Relaxed structures: Pm-3m SrMg(100) on Fm-3m CsF(100)

1 cell of SrMg(100) on 1 of CsF(100), with [001] along [011]; the film is strained by +0.7% and +0.7% in the plane and −1.1% along its normal. The learned potential PET-MAD placed the film on the substrate, for up to three pairs of terminations. DFT then relaxed up to 6 Å on each side of the interface, with the rest of the substrate held and the rest of the film rigid, and the same atoms of each slab alone.

The interface (7 Cs, 7 F, 3 Mg and 3 Sr atoms), relaxed in r2SCAN+rVV10:
20
Lattice="4.2077 0 0 0 4.2077 0 0 0 44.8" pbc="T T F"
Cs 4.205 0.002 7.014
F 2.099 2.104 7.125
F 4.207 0.008 9.958
Cs 2.111 2.112 10.028
Cs 0 0 13.016
F 2.104 2.104 13.016
F 0 0 15.992
Cs 2.104 2.104 15.992
Cs 0 0 18.967
F 2.104 2.104 18.967
F 0.003 4.199 21.922
Cs 2.106 2.095 21.976
Cs 4.203 4.172 24.954
F 2.1 2.068 25.278
Mg 2.099 2.066 27.32
Sr 4.204 4.169 29.454
Mg 2.1 2.064 31.536
Sr 4.204 4.168 33.536
Mg 2.097 2.059 35.586
Sr 4.199 4.166 37.648

The strained slab of Pm-3m SrMg(100) alone (3 Mg and 3 Sr atoms), relaxed in r2SCAN+rVV10:
6
Lattice="4.2077 0 0 0 4.2077 0 0 0 24" pbc="T T F"
Mg 2.1 2.062 6.968
Sr 4.205 4.166 8.953
Mg 2.102 2.061 10.953
Sr 4.206 4.164 13.003
Mg 2.099 2.055 15.054
Sr 4.201 4.162 17.115

The interface (7 Cs, 7 F, 3 Mg and 3 Sr atoms), relaxed in r2SCAN+rVV10:
20
Lattice="4.2077 0 0 0 4.2077 0 0 0 44.8" pbc="T T F"
Cs 4.205 0.002 6.859
F 2.099 2.104 6.97
F 4.207 0.008 9.803
Cs 2.111 2.112 9.873
Cs 0 0 12.861
F 2.104 2.104 12.861
F 0 0 15.837
Cs 2.104 2.104 15.837
Cs 0 0 18.812
F 2.104 2.104 18.812
Cs 2.11 2.086 21.805
F 4.206 4.187 21.757
Cs 0.071 4.197 24.785
F 2.173 2.092 25.206
Sr 2.178 2.088 27.73
Mg 0.077 4.191 29.727
Sr 2.184 2.085 31.81
Mg 0.081 4.188 33.818
Sr 2.181 2.081 35.891
Mg 0.076 4.184 37.906

The strained slab of Pm-3m SrMg(100) alone (3 Mg and 3 Sr atoms), relaxed in r2SCAN+rVV10:
6
Lattice="4.2077 0 0 0 4.2077 0 0 0 24" pbc="T T F"
Sr 2.196 2.089 6.885
Mg 0.094 4.187 8.944
Sr 2.195 2.079 10.982
Mg 0.092 4.181 13.027
Sr 2.192 2.074 15.101
Mg 0.088 4.178 17.115
